Relaxed structures: Ge/AlAs0.8125Sb0.1875 on GaAs(110)

Each layer is strained to the substrate's lattice, and an alloy is one quasirandom cell.

A superlattice of the two layers (Al32As26Ge64Sb6), relaxed in r2SCAN:
128
Lattice="7.9917 0 0 0 11.302 0 0 0 32.4832" pbc="T T T"
Ge 0.007 0.017 1.031
Ge 3.989 0.017 1.031
Ge 1.998 4.262 0.97
Ge 5.994 4.263 1.012
Ge 1.998 9.913 1.005
Ge 5.994 9.91 0.97
Ge 0.003 5.657 1.056
Ge 3.993 5.657 1.056
Ge 3.999 1.5 2.991
Ge 7.989 1.5 2.991
Ge 1.998 2.908 3.003
Ge 5.994 2.915 3.036
Ge 3.998 7.164 2.995
Ge 7.989 7.164 2.995
Ge 1.998 8.573 3.037
Ge 5.994 8.583 3.021
Ge 0.001 0.079 4.995
Ge 3.995 0.079 4.995
Ge 1.998 4.315 5.005
Ge 5.994 4.316 5.029
Ge 3.997 5.731 4.991
Ge 7.991 5.731 4.991
Ge 1.998 9.968 5.032
Ge 5.994 9.97 5.026
Ge 0.001 1.491 6.998
Ge 3.995 1.491 6.998
Ge 1.998 2.906 7.01
Ge 5.994 2.903 7.021
Ge 0.001 7.138 6.999
Ge 3.995 7.139 6.999
Ge 1.998 8.552 7.021
Ge 5.994 8.552 7.018
Ge 0.001 0.077 8.999
Ge 3.995 0.077 8.999
Ge 1.998 4.314 9.014
Ge 5.994 4.314 9.015
Ge 0 5.727 9
Ge 3.996 5.727 9
Ge 1.998 9.965 9.015
Ge 5.994 9.965 9.016
Ge 0 1.49 11
Ge 3.995 1.49 11
Ge 1.998 2.905 11.02
Ge 5.994 2.902 11.012
Ge 0.001 7.137 11
Ge 3.995 7.137 11
Ge 1.998 8.552 11.012
Ge 5.994 8.552 11.016
Ge 0.001 0.09 13.003
Ge 3.995 0.09 13.003
Ge 1.998 4.325 13.024
Ge 5.994 4.327 13.002
Ge 3.997 5.741 13.007
Ge 7.991 5.741 13.007
Ge 1.998 9.98 12.999
Ge 5.994 9.982 13.006
Ge 5.994 2.83 14.936
Ge 1.998 8.487 14.934
Ge 1.998 2.824 14.969
Ge 5.994 8.5 14.953
Ge 4 1.419 15.056
Ge 7.988 1.419 15.056
Ge 3.999 7.085 15.051
Ge 7.989 7.085 15.051
As 1.998 4.179 17.03
As 5.994 4.178 16.986
Al 0.003 5.591 17.011
Al 3.993 5.591 17.011
As 1.998 9.826 16.994
As 5.994 9.822 17.035
Al 0.006 11.25 17.037
Al 3.99 11.25 17.037
Al 5.994 2.706 18.935
Al 1.998 8.344 18.932
As 0.024 1.362 19.05
As 3.972 1.362 19.05
Al 5.994 8.31 18.965
Al 1.998 2.799 19.064
As 0.019 6.936 19.056
As 3.977 6.936 19.056
Sb 5.994 4.146 21.115
As 1.998 4.15 21.143
Sb 1.998 9.796 21.11
Sb 5.994 9.795 21.117
Al 3.997 0.119 21.152
Al 7.991 0.119 21.152
Al 0.096 5.665 21.157
Al 3.9 5.665 21.157
Al 1.998 2.792 23.215
As 0.02 1.357 23.263
As 3.975 1.357 23.263
Al 5.994 2.712 23.299
As 0.014 6.952 23.254
As 3.982 6.952 23.254
Al 5.994 8.34 23.286
Al 1.998 8.36 23.297
As 1.998 4.154 25.243
As 5.994 4.164 25.241
As 1.998 9.809 25.241
As 5.994 9.81 25.24
Al 0.007 5.544 25.255
Al 3.989 5.544 25.255
Al 0.014 11.214 25.254
Al 3.982 11.214 25.254
Al 5.994 2.709 27.182
Al 5.994 8.338 27.193
Al 1.998 8.357 27.181
As 0.021 1.354 27.251
As 3.975 1.354 27.251
Al 1.998 2.791 27.268
As 0.014 6.95 27.26
As 3.982 6.95 27.26
As 1.998 4.146 29.332
Al -0.001 0.111 29.365
Al 3.997 0.111 29.365
Sb 5.994 4.14 29.36
Al 0.097 5.658 29.361
Al 3.899 5.658 29.361
Sb 1.998 9.789 29.363
Sb 5.994 9.789 29.357
Al 1.998 2.852 31.442
As 0.021 1.4 31.46
As 3.975 1.4 31.46
As 0.018 6.979 31.457
As 3.978 6.979 31.457
Al 5.994 8.365 31.545
Al 5.994 2.756 31.574
Al 1.998 8.398 31.576
